Relaxed crystal structures

AgCdSb (F-43m), relaxed in r2SCAN+rVV10:
{"group": "F-43m", "cell": {"a": 6.578}, "sites": [["Ag", "4a", 0, 0, 0], ["Cd", "4c", 0.25, 0.25, 0.25], ["Sb", "4d", 0.75, 0.75, 0.75]]}

LiAuSb (F-43m), relaxed in r2SCAN+rVV10:
{"group": "F-43m", "cell": {"a": 6.296}, "sites": [["Au", "4a", 0, 0, 0], ["Li", "4c", 0.25, 0.25, 0.25], ["Sb", "4d", 0.75, 0.75, 0.75]]}

ZrRuSb (F-43m), relaxed in r2SCAN+rVV10:
{"group": "F-43m", "cell": {"a": 6.295}, "sites": [["Ru", "4a", 0, 0, 0], ["Zr", "4c", 0.25, 0.25, 0.25], ["Sb", "4d", 0.75, 0.75, 0.75]]}

PdCdSb (F-43m), relaxed in r2SCAN+rVV10:
{"group": "F-43m", "cell": {"a": 6.373}, "sites": [["Pd", "4a", 0, 0, 0], ["Cd", "4c", 0.25, 0.25, 0.25], ["Sb", "4d", 0.75, 0.75, 0.75]]}

RhCdSb (F-43m), relaxed in PBEsol:
{"group": "F-43m", "cell": {"a": 6.259}, "sites": [["Rh", "4a", 0, 0, 0], ["Cd", "4c", 0.25, 0.25, 0.25], ["Sb", "4d", 0.75, 0.75, 0.75]]}

PdAgSb (F-43m), relaxed in r2SCAN+rVV10:
{"group": "F-43m", "cell": {"a": 6.262}, "sites": [["Pd", "4a", 0, 0, 0], ["Ag", "4c", 0.25, 0.25, 0.25], ["Sb", "4d", 0.75, 0.75, 0.75]]}

RhZnSb (F-43m), relaxed in r2SCAN+rVV10:
{"group": "F-43m", "cell": {"a": 6.053}, "sites": [["Rh", "4a", 0, 0, 0], ["Zn", "4c", 0.25, 0.25, 0.25], ["Sb", "4d", 0.75, 0.75, 0.75]]}

LiPdSb (F-43m), relaxed in r2SCAN+rVV10:
{"group": "F-43m", "cell": {"a": 6.123}, "sites": [["Pd", "4a", 0, 0, 0], ["Li", "4c", 0.25, 0.25, 0.25], ["Sb", "4d", 0.75, 0.75, 0.75]]}

TiRuSb (F-43m), relaxed in r2SCAN+rVV10:
{"group": "F-43m", "cell": {"a": 6.108}, "sites": [["Ru", "4a", 0, 0, 0], ["Ti", "4c", 0.25, 0.25, 0.25], ["Sb", "4d", 0.75, 0.75, 0.75]]}

CuZnSb (F-43m), relaxed in r2SCAN:
{"group": "F-43m", "cell": {"a": 6.054}, "sites": [["Cu", "4a", 0, 0, 0], ["Zn", "4c", 0.25, 0.25, 0.25], ["Sb", "4d", 0.75, 0.75, 0.75]]}

MgRhSb (F-43m), relaxed in r2SCAN:
{"group": "F-43m", "cell": {"a": 6.201}, "sites": [["Rh", "4a", 0, 0, 0], ["Mg", "4c", 0.25, 0.25, 0.25], ["Sb", "4d", 0.75, 0.75, 0.75]]}

NbRhSb (F-43m), relaxed in r2SCAN+rVV10:
{"group": "F-43m", "cell": {"a": 6.172}, "sites": [["Rh", "4a", 0, 0, 0], ["Nb", "4c", 0.25, 0.25, 0.25], ["Sb", "4d", 0.75, 0.75, 0.75]]}

PdGaSb (F-43m), relaxed in r2SCAN:
{"group": "F-43m", "cell": {"a": 6.258}, "sites": [["Pd", "4a", 0, 0, 0], ["Ga", "4c", 0.25, 0.25, 0.25], ["Sb", "4d", 0.75, 0.75, 0.75]]}

HfRuSb (F-43m), relaxed in r2SCAN+rVV10:
{"group": "F-43m", "cell": {"a": 6.264}, "sites": [["Ru", "4a", 0, 0, 0], ["Hf", "4c", 0.25, 0.25, 0.25], ["Sb", "4d", 0.75, 0.75, 0.75]]}
